Relaxed crystal structures

Bi2ZrO5 (Pnma), relaxed in r2SCANh:
{"group": "Pnma", "cell": {"a": 9.918, "b": 6.835, "c": 6.269}, "sites": [["Bi", "8d", 0.173, -0.0001, 0.0232], ["Zr", "4c", 0.4977, 0.25, 0.939], ["O", "4c", 0.2072, 0.25, 0.6622], ["O", "4c", 0.3139, 0.25, 0.1339], ["O", "4c", 0.4906, 0.25, 0.5887], ["O", "8d", 0.0844, 0.0311, 0.3465]]}

LuBi15Zr8O40 (P1), relaxed in r2SCANh:
{"group": "P1", "cell": {"a": 9.056, "b": 11.713, "c": 11.685, "alpha": 64.7, "beta": 110.38, "gamma": 69.53}, "sites": [["Lu", "1a", 1.0217, 0.8961, 0.9231], ["Bi", "1a", -0.0226, 0.6037, 0.5642], ["Bi", "1a", 0.0272, 0.0648, 0.6082], ["Bi", "1a", 0.9757, 0.4309, 0.8923], ["Bi", "1a", 0.4684, 0.6893, 0.6382], ["Bi", "1a", 0.5334, 0.8057, 0.8612], ["Bi", "1a", 0.4843, 0.3586, 0.8181], ["Bi", "1a", 0.5247, 0.1399, 0.6869], ["Bi", "1a", 1.0266, 0.3924, 0.4357], ["Bi", "1a", -0.0199, 0.098, 0.0624], ["Bi", "1a", 0.0293, 0.5682, 0.1081], ["Bi", "1a", 0.9729, 0.936, 0.3873], ["Bi", "1a", 0.4696, 0.1898, 0.1395], ["Bi", "1a", 0.534, 0.3046, 0.3638], ["Bi", "1a", 0.4839, 0.8575, 0.3165], ["Bi", "1a", 0.5146, 0.6413, 0.183], ["Zr", "1a", 0.2527, 0.6539, 0.8502], ["Zr", "1a", 0.7477, 0.8444, 0.6543], ["Zr", "1a", 0.7615, 0.8964, 0.095], ["Zr", "1a", 0.2443, 0.5984, 0.4013], ["Zr", "1a", 0.2534, 0.1531, 0.3486], ["Zr", "1a", 0.75, 0.3445, 0.1517], ["Zr", "1a", 0.7555, 0.3998, 0.5969], ["Zr", "1a", 0.2464, 0.0961, 0.9054], ["O", "1a", 0.216, 0.9497, 0.8485], ["O", "1a", 0.7621, 0.5539, 0.6521], ["O", "1a", 0.7484, 0.9007, 0.8092], ["O", "1a", 0.2679, 0.596, 0.6989], ["O", "1a", 0.2611, 0.1469, 0.5402], ["O", "1a", 0.7363, 0.354, 0.9577], ["O", "1a", 0.7668, 0.7058, 0.1006], ["O", "1a", 0.2385, 0.7889, 0.3973], ["O", "1a", 0.266, 0.8253, 0.6831], ["O", "1a", 0.7253, 0.6796, 0.8179], ["O", "1a", 0.7895, 0.0571, 0.9232], ["O", "1a", 0.2253, 0.4344, 0.5717], ["O", "1a", 0.0425, 0.2614, 0.6508], ["O", "1a", 0.9607, 0.2395, 0.8501], ["O", "1a", 0.979, 0.3782, 0.1985], ["O", "1a", 0.0251, 0.118, 0.3015], ["O", "1a", 0.4608, 0.8995, 0.515], ["O", "1a", 0.5398, 0.5997, 0.9853], ["O", "1a", 0.5236, 0.4502, 0.6297], ["O", "1a", 0.4804, 0.0475, 0.8723], ["O", "1a", 0.2402, 0.4422, 0.3501], ["O", "1a", 0.7684, 0.0493, 0.148], ["O", "1a", 0.7327, 0.4019, 0.3012], ["O", "1a", 0.2684, 0.0966, 0.1973], ["O", "1a", 0.2567, 0.6537, 0.0373], ["O", "1a", 0.7396, 0.8513, 0.4609], ["O", "1a", 0.7699, 0.2004, 0.6141], ["O", "1a", 0.2339, 0.2918, 0.8972], ["O", "1a", 0.281, 0.3195, 0.187], ["O", "1a", 0.7302, 0.1723, 0.3169], ["O", "1a", 0.7758, 0.5631, 0.4296], ["O", "1a", 0.2163, 0.9358, 0.0671], ["O", "1a", 0.0436, 0.7585, 0.1496], ["O", "1a", 0.959, 0.7343, 0.3483], ["O", "1a", 0.9787, 0.8813, 0.7134], ["O", "1a", 0.0223, 0.6214, 0.8001], ["O", "1a", 0.4602, 0.4007, 0.015], ["O", "1a", 0.543, 0.0959, 0.4903], ["O", "1a", 0.5233, 0.9463, 0.1291], ["O", "1a", 0.4797, 0.5454, 0.3719]]}

Bi16Zr7SnO40 (Cm), relaxed in r2SCANh:
{"group": "Cm", "cell": {"a": 12.582, "b": 13.657, "c": 11.706, "beta": 122.34}, "sites": [["Bi", "4b", 0, 0.1213, 0], ["Bi", "4b", 0.0093, 0.3732, 0.012], ["Bi", "4b", 0.024, 0.3748, 0.5059], ["Bi", "4b", 0.0253, 0.1252, 0.5062], ["Bi", "4b", 0.3284, 0.1262, 0.1601], ["Bi", "4b", 0.3325, 0.3757, 0.1606], ["Bi", "4b", 0.3529, 0.3765, 0.6621], ["Bi", "4b", 0.3536, 0.125, 0.6627], ["Zr", "2a", 0.2064, 0, 0.3318], ["Zr", "2a", 0.6454, 0, 0.8317], ["Zr", "2a", 0.708, 0, 0.3319], ["Zr", "4b", 0.1486, 0.2501, 0.3359], ["Zr", "4b", 0.2107, 0.2512, 0.8378], ["Sn", "2a", 0.1658, 0, 0.8342], ["O", "2a", 0.0177, 0, 0.1481], ["O", "2a", 0.161, 0, 0.6521], ["O", "2a", 0.1956, 0, 0.03], ["O", "2a", 0.3615, 0, 0.5416], ["O", "2a", 0.3769, 0, 0.324], ["O", "2a", 0.4693, 0, 0.823], ["O", "2a", 0.52, 0, 0.1451], ["O", "2a", 0.6478, 0, 0.6475], ["O", "2a", 0.7009, 0, 0.0433], ["O", "2a", 0.8618, 0, 0.5413], ["O", "2a", 0.8807, 0, 0.3262], ["O", "2a", 0.9382, 0, 0.8336], ["O", "4b", 0.0595, 0.3574, 0.7516], ["O", "4b", 0.0608, 0.1307, 0.7599], ["O", "4b", 0.141, 0.3906, 0.4165], ["O", "4b", 0.1428, 0.1097, 0.4193], ["O", "4b", 0.1527, 0.2487, 0.6284], ["O", "4b", 0.2058, 0.2493, 0.022], ["O", "4b", 0.2133, 0.1406, 0.2511], ["O", "4b", 0.2131, 0.36, 0.2493], ["O", "4b", 0.2957, 0.3894, 0.9238], ["O", "4b", 0.3016, 0.1106, 0.9165], ["O", "4b", 0.3387, 0.2503, 0.5204], ["O", "4b", 0.3869, 0.2542, 0.8423], ["O", "4b", 0.476, 0.2512, 0.3451], ["O", "4b", 0.4931, 0.2459, 0.1294]]}

Bi16Zr7SiO40 (Cm), relaxed in r2SCANh:
{"group": "Cm", "cell": {"a": 12.641, "b": 13.489, "c": 11.77, "beta": 122.08}, "sites": [["Bi", "4b", 0, 0.1186, 0], ["Bi", "4b", 0.0089, 0.3738, 0.0184], ["Bi", "4b", 0.2936, 0.3779, 0.6603], ["Bi", "4b", 0.305, 0.1239, 0.6679], ["Bi", "4b", 0.3256, 0.125, 0.1582], ["Bi", "4b", 0.3349, 0.3778, 0.16], ["Bi", "4b", 0.4694, 0.1258, 0.5034], ["Bi", "4b", 0.4795, 0.3748, 0.51], ["Zr", "2a", 0.1201, 0, 0.3347], ["Zr", "2a", 0.1801, 0, 0.8338], ["Zr", "2a", 0.6211, 0, 0.3309], ["Zr", "4b", 0.1265, 0.2566, 0.84], ["Zr", "4b", 0.1843, 0.2512, 0.3387], ["Si", "2a", 0.6232, 0, 0.8108], ["O", "2a", 0.1359, 0, 0.153], ["O", "2a", 0.1756, 0, 0.5457], ["O", "2a", 0.3399, 0, 0.0432], ["O", "2a", 0.3415, 0, 0.8174], ["O", "2a", 0.4403, 0, 0.3204], ["O", "2a", 0.4773, 0, 0.6747], ["O", "2a", 0.6342, 0, 0.1568], ["O", "2a", 0.6763, 0, 0.5407], ["O", "2a", 0.8692, 0, 0.0651], ["O", "2a", 0.9167, 0, 0.8463], ["O", "2a", 0.9476, 0, 0.3384], ["O", "2a", 0.9982, 0, 0.6517], ["O", "4b", 0.0351, 0.3603, 0.2493], ["O", "4b", 0.0384, 0.143, 0.2593], ["O", "4b", 0.118, 0.4062, 0.9142], ["O", "4b", 0.1321, 0.1146, 0.9303], ["O", "4b", 0.1416, 0.2594, 0.1374], ["O", "4b", 0.169, 0.2593, 0.5217], ["O", "4b", 0.184, 0.3967, 0.7617], ["O", "4b", 0.1872, 0.1475, 0.7541], ["O", "4b", 0.27, 0.1094, 0.4264], ["O", "4b", 0.2753, 0.3898, 0.4267], ["O", "4b", 0.3144, 0.2569, 0.0174], ["O", "4b", 0.3687, 0.2435, 0.3549], ["O", "4b", 0.4658, 0.2451, 0.8548], ["O", "4b", 0.4746, 0.2437, 0.6342]]}

Bi15AlZr8O40 (P1), relaxed in r2SCANh:
{"group": "P1", "cell": {"a": 9.043, "b": 11.636, "c": 11.772, "alpha": 64.93, "beta": 110.9, "gamma": 69.79}, "sites": [["Al", "1a", 1.0362, 0.8601, 0.9871], ["Bi", "1a", -0.0199, 0.6006, 0.5633], ["Bi", "1a", 0.0335, 0.0604, 0.6046], ["Bi", "1a", 0.9817, 0.432, 0.8911], ["Bi", "1a", 0.4772, 0.6873, 0.6462], ["Bi", "1a", 0.5225, 0.824, 0.8521], ["Bi", "1a", 0.4812, 0.3592, 0.8188], ["Bi", "1a", 0.5894, 0.1318, 0.697], ["Bi", "1a", 1.0396, 0.3818, 0.4437], ["Bi", "1a", -0.0171, 0.1015, 0.0588], ["Bi", "1a", 0.0192, 0.5659, 0.1093], ["Bi", "1a", 0.9758, 0.9338, 0.3864], ["Bi", "1a", 0.4697, 0.1871, 0.1393], ["Bi", "1a", 0.5283, 0.3114, 0.3545], ["Bi", "1a", 0.4891, 0.8515, 0.3305], ["Bi", "1a", 0.5052, 0.6547, 0.1747], ["Zr", "1a", 0.2503, 0.661, 0.8478], ["Zr", "1a", 0.7609, 0.8427, 0.6552], ["Zr", "1a", 0.75, 0.8975, 0.0982], ["Zr", "1a", 0.2492, 0.5943, 0.4073], ["Zr", "1a", 0.2523, 0.1502, 0.3519], ["Zr", "1a", 0.7449, 0.3478, 0.1504], ["Zr", "1a", 0.753, 0.4054, 0.5944], ["Zr", "1a", 0.246, 0.0907, 0.9024], ["O", "1a", 0.2538, 0.943, 0.8414], ["O", "1a", 0.7632, 0.5562, 0.6517], ["O", "1a", 0.8246, 0.8919, 0.8273], ["O", "1a", 0.2776, 0.5974, 0.7051], ["O", "1a", 0.2366, 0.1436, 0.5293], ["O", "1a", 0.7354, 0.3526, 0.9596], ["O", "1a", 0.7642, 0.7072, 0.1013], ["O", "1a", 0.2437, 0.7838, 0.4052], ["O", "1a", 0.2755, 0.8364, 0.6765], ["O", "1a", 0.7313, 0.6878, 0.8117], ["O", "1a", 0.8097, 0.0425, 0.9307], ["O", "1a", 0.229, 0.4332, 0.5752], ["O", "1a", 0.0367, 0.2613, 0.652], ["O", "1a", 0.9634, 0.242, 0.8517], ["O", "1a", 0.9744, 0.3809, 0.1972], ["O", "1a", 0.0205, 0.1198, 0.296], ["O", "1a", 0.4631, 0.8991, 0.5084], ["O", "1a", 0.5326, 0.6112, 0.9787], ["O", "1a", 0.5277, 0.4456, 0.6338], ["O", "1a", 0.4864, 0.0468, 0.8838], ["O", "1a", 0.2378, 0.4403, 0.3525], ["O", "1a", 0.7632, 0.0512, 0.1461], ["O", "1a", 0.7215, 0.4097, 0.2935], ["O", "1a", 0.2642, 0.0957, 0.1941], ["O", "1a", 0.2277, 0.6908, 0.0196], ["O", "1a", 0.7346, 0.8507, 0.4579], ["O", "1a", 0.743, 0.2143, 0.6069], ["O", "1a", 0.238, 0.2914, 0.8972], ["O", "1a", 0.2855, 0.3117, 0.195], ["O", "1a", 0.7292, 0.1734, 0.3165], ["O", "1a", 0.7766, 0.5663, 0.4317], ["O", "1a", 0.1833, 0.9318, 0.0377], ["O", "1a", 0.0444, 0.7553, 0.157], ["O", "1a", 0.9597, 0.7335, 0.3521], ["O", "1a", 0.9778, 0.8792, 0.672], ["O", "1a", 0.0327, 0.6163, 0.8053], ["O", "1a", 0.4559, 0.4051, 0.0191], ["O", "1a", 0.5473, 0.0946, 0.5024], ["O", "1a", 0.5149, 0.9404, 0.1333], ["O", "1a", 0.4752, 0.5525, 0.3695]]}

Bi16Zr7SiO40 (Cm), relaxed in r2SCAN:
{"group": "Cm", "cell": {"a": 12.63, "b": 13.555, "c": 11.712, "beta": 122.44}, "sites": [["Bi", "4b", 0, 0.1206, 0], ["Bi", "4b", 0.0075, 0.3744, 0.0055], ["Bi", "4b", 0.0293, 0.1252, 0.5064], ["Bi", "4b", 0.0386, 0.3771, 0.5179], ["Bi", "4b", 0.3327, 0.3768, 0.1576], ["Bi", "4b", 0.3393, 0.1262, 0.1633], ["Bi", "4b", 0.352, 0.1252, 0.6572], ["Bi", "4b", 0.3635, 0.3782, 0.6667], ["Zr", "2a", 0.1562, 0, 0.3374], ["Zr", "2a", 0.2137, 0, 0.8368], ["Zr", "2a", 0.6539, 0, 0.3355], ["Zr", "4b", 0.1519, 0.2542, 0.83], ["Zr", "4b", 0.2125, 0.2501, 0.3312], ["Si", "2a", 0.6791, 0, 0.8339], ["O", "2a", 0.0021, 0, 0.1283], ["O", "2a", 0.1627, 0, 0.6249], ["O", "2a", 0.2144, 0, 0.0211], ["O", "2a", 0.3446, 0, 0.5206], ["O", "2a", 0.3887, 0, 0.8465], ["O", "2a", 0.4869, 0, 0.3474], ["O", "2a", 0.4966, 0, 0.1273], ["O", "2a", 0.67, 0, 0.6605], ["O", "2a", 0.6853, 0, 0.9912], ["O", "2a", 0.848, 0, 0.5184], ["O", "2a", 0.9454, 0, 0.8373], ["O", "2a", 0.9829, 0, 0.3439], ["O", "4b", 0.0198, 0.2501, 0.1515], ["O", "4b", 0.065, 0.401, 0.7597], ["O", "4b", 0.0679, 0.1142, 0.7417], ["O", "4b", 0.1519, 0.1406, 0.4214], ["O", "4b", 0.1535, 0.3605, 0.4226], ["O", "4b", 0.1622, 0.2547, 0.6509], ["O", "4b", 0.2083, 0.254, 0.0377], ["O", "4b", 0.2143, 0.3918, 0.2439], ["O", "4b", 0.2202, 0.1103, 0.2508], ["O", "4b", 0.2903, 0.3901, 0.8984], ["O", "4b", 0.3015, 0.1467, 0.9168], ["O", "4b", 0.3725, 0.2446, 0.5394], ["O", "4b", 0.3838, 0.2558, 0.3196], ["O", "4b", 0.4752, 0.25, 0.8223]]}

Bi16Zr7GeO40 (Cm), relaxed in r2SCANh:
{"group": "Cm", "cell": {"a": 12.603, "b": 13.584, "c": 11.69, "beta": 122.41}, "sites": [["Bi", "4b", 0, 0.1203, 0], ["Bi", "4b", 0.0132, 0.3734, 0.0159], ["Bi", "4b", 0.0258, 0.3743, 0.5073], ["Bi", "4b", 0.0318, 0.1243, 0.5118], ["Bi", "4b", 0.327, 0.1244, 0.1563], ["Bi", "4b", 0.3356, 0.3755, 0.164], ["Bi", "4b", 0.3585, 0.1247, 0.6673], ["Bi", "4b", 0.3595, 0.3778, 0.6653], ["Zr", "2a", 0.2103, 0, 0.3351], ["Zr", "2a", 0.6503, 0, 0.8344], ["Zr", "2a", 0.7096, 0, 0.3334], ["Zr", "4b", 0.1517, 0.2498, 0.3388], ["Zr", "4b", 0.213, 0.2478, 0.841], ["Ge", "2a", 0.1814, 0, 0.8377], ["O", "2a", 0.0193, 0, 0.1513], ["O", "2a", 0.1762, 0, 0.6716], ["O", "2a", 0.1952, 0, 0.018], ["O", "2a", 0.3666, 0, 0.5446], ["O", "2a", 0.3783, 0, 0.325], ["O", "2a", 0.4744, 0, 0.8237], ["O", "2a", 0.5223, 0, 0.1496], ["O", "2a", 0.6495, 0, 0.6495], ["O", "2a", 0.7036, 0, 0.0464], ["O", "2a", 0.8631, 0, 0.5429], ["O", "2a", 0.8821, 0, 0.3269], ["O", "2a", 0.9257, 0, 0.8394], ["O", "4b", 0.0632, 0.3548, 0.7549], ["O", "4b", 0.0698, 0.1175, 0.7694], ["O", "4b", 0.1445, 0.3901, 0.4205], ["O", "4b", 0.1493, 0.109, 0.4257], ["O", "4b", 0.1554, 0.2471, 0.6325], ["O", "4b", 0.2059, 0.2469, 0.0226], ["O", "4b", 0.2143, 0.1405, 0.2522], ["O", "4b", 0.2145, 0.3597, 0.2506], ["O", "4b", 0.2974, 0.3868, 0.9289], ["O", "4b", 0.3027, 0.1041, 0.9161], ["O", "4b", 0.3445, 0.2525, 0.5228], ["O", "4b", 0.3891, 0.2517, 0.8475], ["O", "4b", 0.4809, 0.2545, 0.3515], ["O", "4b", 0.4938, 0.2428, 0.1335]]}

Bi16HfZr7O40 (Cm), relaxed in r2SCANh:
{"group": "Cm", "cell": {"a": 12.537, "b": 13.667, "c": 11.73, "beta": 122.3}, "sites": [["Bi", "4b", 0, 0.125, 0], ["Bi", "4b", 0.0001, 0.375, 0.0004], ["Bi", "4b", 0.023, 0.1252, 0.4999], ["Bi", "4b", 0.0238, 0.3753, 0.5008], ["Bi", "4b", 0.1727, 0.1247, 0.8455], ["Bi", "4b", 0.1731, 0.3749, 0.8463], ["Bi", "4b", 0.1962, 0.125, 0.346], ["Bi", "4b", 0.1961, 0.3751, 0.3464], ["Hf", "2a", 0.8172, 0, 0.6712], ["Zr", "2a", 0.3165, 0, 0.6708], ["Zr", "2a", 0.3772, 0, 0.1706], ["Zr", "2a", 0.8774, 0, 0.1709], ["Zr", "4b", 0.3186, 0.2499, 0.1754], ["Zr", "4b", 0.3797, 0.2501, 0.6754], ["O", "2a", 0.0327, 0, 0.3803], ["O", "2a", 0.0489, 0, 0.1636], ["O", "2a", 0.1378, 0, 0.6642], ["O", "2a", 0.188, 0, 0.9867], ["O", "2a", 0.3218, 0, 0.4869], ["O", "2a", 0.3706, 0, 0.8803], ["O", "2a", 0.5323, 0, 0.3799], ["O", "2a", 0.5493, 0, 0.1639], ["O", "2a", 0.6383, 0, 0.6634], ["O", "2a", 0.6881, 0, 0.9869], ["O", "2a", 0.8216, 0, 0.4881], ["O", "2a", 0.8704, 0, 0.8789], ["O", "4b", 0.008, 0.2499, 0.3592], ["O", "4b", 0.0584, 0.2499, 0.6822], ["O", "4b", 0.1466, 0.2501, 0.182], ["O", "4b", 0.1633, 0.25, 0.9657], ["O", "4b", 0.2291, 0.1406, 0.5888], ["O", "4b", 0.2296, 0.3603, 0.5892], ["O", "4b", 0.3131, 0.1095, 0.257], ["O", "4b", 0.3135, 0.3905, 0.2576], ["O", "4b", 0.3253, 0.2501, 0.4659], ["O", "4b", 0.3744, 0.2502, 0.8591], ["O", "4b", 0.3824, 0.3596, 0.0884], ["O", "4b", 0.3826, 0.1405, 0.0888], ["O", "4b", 0.4665, 0.3912, 0.7563], ["O", "4b", 0.467, 0.1095, 0.7572]]}

Bi15GaZr8O40 (P1), relaxed in r2SCANh:
{"group": "P1", "cell": {"a": 9.055, "b": 11.642, "c": 11.789, "alpha": 64.89, "beta": 110.97, "gamma": 69.85}, "sites": [["Ga", "1a", 1.0427, 0.8587, 0.9855], ["Bi", "1a", -0.0206, 0.6019, 0.5626], ["Bi", "1a", 0.0319, 0.0602, 0.6059], ["Bi", "1a", 0.983, 0.4328, 0.8908], ["Bi", "1a", 0.4787, 0.6871, 0.6475], ["Bi", "1a", 0.5214, 0.825, 0.8521], ["Bi", "1a", 0.4808, 0.3593, 0.8193], ["Bi", "1a", 0.5879, 0.1344, 0.6964], ["Bi", "1a", 1.043, 0.3797, 0.4464], ["Bi", "1a", -0.019, 0.104, 0.058], ["Bi", "1a", 0.0179, 0.5664, 0.11], ["Bi", "1a", 0.9778, 0.9339, 0.3871], ["Bi", "1a", 0.4714, 0.1867, 0.1406], ["Bi", "1a", 0.5267, 0.3125, 0.3536], ["Bi", "1a", 0.4877, 0.853, 0.3301], ["Bi", "1a", 0.5146, 0.651, 0.18], ["Zr", "1a", 0.2525, 0.66, 0.8479], ["Zr", "1a", 0.7604, 0.8432, 0.6548], ["Zr", "1a", 0.749, 0.8993, 0.0982], ["Zr", "1a", 0.25, 0.5948, 0.4083], ["Zr", "1a", 0.2532, 0.1509, 0.3519], ["Zr", "1a", 0.7456, 0.3479, 0.1504], ["Zr", "1a", 0.7531, 0.4055, 0.5951], ["Zr", "1a", 0.2471, 0.0919, 0.9026], ["O", "1a", 0.2529, 0.9429, 0.8424], ["O", "1a", 0.7628, 0.5571, 0.6513], ["O", "1a", 0.8174, 0.8941, 0.8247], ["O", "1a", 0.2765, 0.5983, 0.7038], ["O", "1a", 0.2396, 0.1433, 0.5304], ["O", "1a", 0.7367, 0.3521, 0.9601], ["O", "1a", 0.7627, 0.7082, 0.1021], ["O", "1a", 0.2447, 0.7842, 0.4063], ["O", "1a", 0.2751, 0.8366, 0.6769], ["O", "1a", 0.7317, 0.6885, 0.8115], ["O", "1a", 0.8006, 0.0511, 0.9279], ["O", "1a", 0.2299, 0.4334, 0.5758], ["O", "1a", 0.0372, 0.262, 0.6526], ["O", "1a", 0.9636, 0.2431, 0.8517], ["O", "1a", 0.9753, 0.3812, 0.1978], ["O", "1a", 0.0211, 0.1205, 0.296], ["O", "1a", 0.4634, 0.8994, 0.5087], ["O", "1a", 0.5353, 0.6099, 0.9785], ["O", "1a", 0.5284, 0.4456, 0.6344], ["O", "1a", 0.4855, 0.0471, 0.8834], ["O", "1a", 0.2382, 0.4413, 0.3525], ["O", "1a", 0.7627, 0.0524, 0.147], ["O", "1a", 0.7251, 0.4089, 0.2948], ["O", "1a", 0.2648, 0.0971, 0.1949], ["O", "1a", 0.2387, 0.6806, 0.0244], ["O", "1a", 0.7351, 0.8509, 0.4584], ["O", "1a", 0.7443, 0.214, 0.6081], ["O", "1a", 0.2394, 0.2912, 0.8981], ["O", "1a", 0.2841, 0.3149, 0.1936], ["O", "1a", 0.729, 0.1748, 0.3162], ["O", "1a", 0.7756, 0.5669, 0.4306], ["O", "1a", 0.1905, 0.9337, 0.0416], ["O", "1a", 0.042, 0.7576, 0.159], ["O", "1a", 0.9603, 0.7344, 0.353], ["O", "1a", 0.9789, 0.8792, 0.6754], ["O", "1a", 0.0324, 0.6171, 0.8037], ["O", "1a", 0.4575, 0.4044, 0.0181], ["O", "1a", 0.547, 0.0958, 0.5], ["O", "1a", 0.5163, 0.942, 0.134], ["O", "1a", 0.4758, 0.5531, 0.37]]}

Bi16Zr7TiO40 (Cm), relaxed in r2SCANh:
{"group": "Cm", "cell": {"a": 12.51, "b": 13.631, "c": 11.691, "beta": 122.21}, "sites": [["Bi", "4b", 0, 0.1233, 0], ["Bi", "4b", 0.002, 0.3744, 0.0025], ["Bi", "4b", 0.0257, 0.1252, 0.5015], ["Bi", "4b", 0.0283, 0.3767, 0.5098], ["Bi", "4b", 0.3287, 0.3743, 0.154], ["Bi", "4b", 0.3311, 0.1248, 0.1588], ["Bi", "4b", 0.3513, 0.3746, 0.6551], ["Bi", "4b", 0.3545, 0.1238, 0.6589], ["Zr", "2a", 0.1502, 0, 0.3332], ["Zr", "2a", 0.2083, 0, 0.8322], ["Zr", "2a", 0.647, 0, 0.3312], ["Zr", "4b", 0.1461, 0.2519, 0.827], ["Zr", "4b", 0.207, 0.2507, 0.3272], ["Ti", "2a", 0.7112, 0, 0.8361], ["O", "2a", 0.1558, 0, 0.6233], ["O", "2a", 0.2035, 0, 0.0169], ["O", "2a", 0.3399, 0, 0.5148], ["O", "2a", 0.3881, 0, 0.8385], ["O", "2a", 0.4773, 0, 0.3404], ["O", "2a", 0.4902, 0, 0.122], ["O", "2a", 0.6577, 0, 0.6289], ["O", "2a", 0.702, 0, 0.9991], ["O", "2a", 0.8381, 0, 0.5164], ["O", "2a", 0.8809, 0, 0.8416], ["O", "2a", 0.9781, 0, 0.3407], ["O", "2a", 0.9965, 0, 0.1242], ["O", "4b", 0.0157, 0.2485, 0.1432], ["O", "4b", 0.0586, 0.1098, 0.7477], ["O", "4b", 0.0616, 0.3939, 0.7451], ["O", "4b", 0.1439, 0.141, 0.4145], ["O", "4b", 0.1456, 0.3599, 0.4165], ["O", "4b", 0.1532, 0.2508, 0.6447], ["O", "4b", 0.201, 0.2509, 0.0368], ["O", "4b", 0.2093, 0.3915, 0.2416], ["O", "4b", 0.2142, 0.1102, 0.2469], ["O", "4b", 0.2936, 0.3641, 0.9109], ["O", "4b", 0.2967, 0.1416, 0.9134], ["O", "4b", 0.3637, 0.2501, 0.5372], ["O", "4b", 0.3782, 0.2537, 0.3181], ["O", "4b", 0.4675, 0.2468, 0.8201]]}

Bi15ScZr8O40 (P1), relaxed in r2SCANh:
{"group": "P1", "cell": {"a": 9.019, "b": 11.708, "c": 11.692, "alpha": 64.68, "beta": 110.32, "gamma": 69.69}, "sites": [["Sc", "1a", 1.0415, 0.8816, 0.954], ["Bi", "1a", -0.026, 0.6063, 0.5611], ["Bi", "1a", 0.0179, 0.0666, 0.6096], ["Bi", "1a", 0.9795, 0.4313, 0.8926], ["Bi", "1a", 0.47, 0.6895, 0.6403], ["Bi", "1a", 0.5261, 0.8107, 0.8569], ["Bi", "1a", 0.4803, 0.3613, 0.8175], ["Bi", "1a", 0.5486, 0.1337, 0.6958], ["Bi", "1a", 1.0412, 0.3839, 0.4435], ["Bi", "1a", -0.0221, 0.1027, 0.0629], ["Bi", "1a", 0.0225, 0.5717, 0.106], ["Bi", "1a", 0.9728, 0.938, 0.3885], ["Bi", "1a", 0.4704, 0.1895, 0.141], ["Bi", "1a", 0.5265, 0.3122, 0.3575], ["Bi", "1a", 0.4815, 0.8579, 0.3192], ["Bi", "1a", 0.5243, 0.6416, 0.1871], ["Zr", "1a", 0.251, 0.6569, 0.8506], ["Zr", "1a", 0.75, 0.8468, 0.6535], ["Zr", "1a", 0.7597, 0.8967, 0.0964], ["Zr", "1a", 0.247, 0.5982, 0.4036], ["Zr", "1a", 0.2545, 0.1533, 0.3505], ["Zr", "1a", 0.7491, 0.3465, 0.152], ["Zr", "1a", 0.7558, 0.4018, 0.5969], ["Zr", "1a", 0.2449, 0.0952, 0.9061], ["O", "1a", 0.2031, 0.9519, 0.8493], ["O", "1a", 0.7659, 0.5539, 0.6531], ["O", "1a", 0.7717, 0.898, 0.8155], ["O", "1a", 0.2699, 0.5974, 0.7005], ["O", "1a", 0.2643, 0.1463, 0.5404], ["O", "1a", 0.7343, 0.3558, 0.9585], ["O", "1a", 0.7674, 0.7068, 0.1015], ["O", "1a", 0.2401, 0.7885, 0.3999], ["O", "1a", 0.2746, 0.8251, 0.6858], ["O", "1a", 0.7207, 0.6871, 0.8164], ["O", "1a", 0.7987, 0.0524, 0.9258], ["O", "1a", 0.2286, 0.4344, 0.5736], ["O", "1a", 0.0438, 0.2618, 0.6539], ["O", "1a", 0.9615, 0.2396, 0.8513], ["O", "1a", 0.9788, 0.3791, 0.2003], ["O", "1a", 0.024, 0.1197, 0.3001], ["O", "1a", 0.461, 0.9008, 0.5126], ["O", "1a", 0.5387, 0.6029, 0.986], ["O", "1a", 0.5256, 0.4499, 0.6315], ["O", "1a", 0.4834, 0.0481, 0.8745], ["O", "1a", 0.2377, 0.4448, 0.3491], ["O", "1a", 0.7705, 0.0481, 0.1496], ["O", "1a", 0.7306, 0.4036, 0.3008], ["O", "1a", 0.2668, 0.0971, 0.1961], ["O", "1a", 0.2473, 0.665, 0.0317], ["O", "1a", 0.7391, 0.8517, 0.4594], ["O", "1a", 0.7592, 0.2093, 0.605], ["O", "1a", 0.2347, 0.2921, 0.8987], ["O", "1a", 0.2809, 0.3176, 0.1878], ["O", "1a", 0.7295, 0.1741, 0.316], ["O", "1a", 0.7745, 0.565, 0.4285], ["O", "1a", 0.2135, 0.9328, 0.0706], ["O", "1a", 0.0467, 0.7587, 0.1515], ["O", "1a", 0.9595, 0.734, 0.3485], ["O", "1a", 0.9756, 0.8817, 0.695], ["O", "1a", 0.0227, 0.6209, 0.8022], ["O", "1a", 0.4574, 0.4033, 0.0164], ["O", "1a", 0.5451, 0.0975, 0.4915], ["O", "1a", 0.5217, 0.9447, 0.1296], ["O", "1a", 0.4794, 0.5478, 0.3717]]}

Bi2ZrO5 (P21/c), no spin, relaxed in r2SCANh:
{"group": "P2_1/c", "cell": {"a": 6.27, "b": 9.918, "c": 9.092, "beta": 130.72}, "sites": [["Bi", "4e", 0.0461, 0.1737, 0.0248], ["Bi", "4e", 0.4509, 0.6691, 0.9693], ["Zr", "4e", 0.305, 0.5025, 0.2463], ["O", "4e", 0.1095, 0.6894, 0.2373], ["O", "4e", 0.1141, 0.5838, 0.9592], ["O", "4e", 0.3197, 0.0794, 0.977], ["O", "4e", 0.3591, 0.0075, 0.2717], ["O", "4e", 0.4001, 0.2041, 0.7343]]}
